Relaxed crystal structures

Zr2NbCu (P4/mmm), relaxed in r2SCAN:
{"group": "P4/mmm", "cell": {"a": 3.399, "c": 6.494}, "sites": [["Cu", "1a", 0, 0, 0], ["Nb", "1b", 0, 0, 0.5], ["Zr", "2h", 0.5, 0.5, 0.2448]]}

ZrMoTc2 (P4/mmm), relaxed in r2SCAN:
{"group": "P4/mmm", "cell": {"a": 3.177, "c": 6.451}, "sites": [["Zr", "1a", 0, 0, 0], ["Mo", "1b", 0, 0, 0.5], ["Tc", "2h", 0.5, 0.5, 0.2657]]}

Zr3Cd (P4/mmm), no spin, relaxed in r2SCAN:
{"group": "P4/mmm", "cell": {"a": 3.172, "c": 8.977}, "sites": [["Cd", "1a", 0, 0, 0], ["Zr", "1b", 0, 0, 0.5], ["Zr", "2h", 0.5, 0.5, 0.2483]]}

Zr3Zn (P4/mmm), no spin, relaxed in r2SCAN:
{"group": "P4/mmm", "cell": {"a": 3.253, "c": 7.949}, "sites": [["Zn", "1a", 0, 0, 0], ["Zr", "1b", 0, 0, 0.5], ["Zr", "2h", 0.5, 0.5, 0.2243]]}

Zr2TiZn (P4/mmm), no spin, relaxed in r2SCAN:
{"group": "P4/mmm", "cell": {"a": 3.167, "c": 7.795}, "sites": [["Zn", "1a", 0, 0, 0], ["Ti", "1b", 0, 0, 0.5], ["Zr", "2h", 0.5, 0.5, 0.2396]]}

Zr3Cd (I4/mmm), no spin, relaxed in r2SCAN:
{"group": "I4/mmm", "cell": {"a": 4.38, "c": 9.22}, "sites": [["Cd", "2a", 0, 0, 0], ["Zr", "2b", 0, 0, 0.5], ["Zr", "4d", 0, 0.5, 0.25]]}

HfZr2Zn (P4/mmm), relaxed in PBEsol:
{"group": "P4/mmm", "cell": {"a": 3.166, "c": 8.005}, "sites": [["Zn", "1a", 0, 0, 0], ["Hf", "1b", 0, 0, 0.5], ["Zr", "2h", 0.5, 0.5, 0.2292]]}
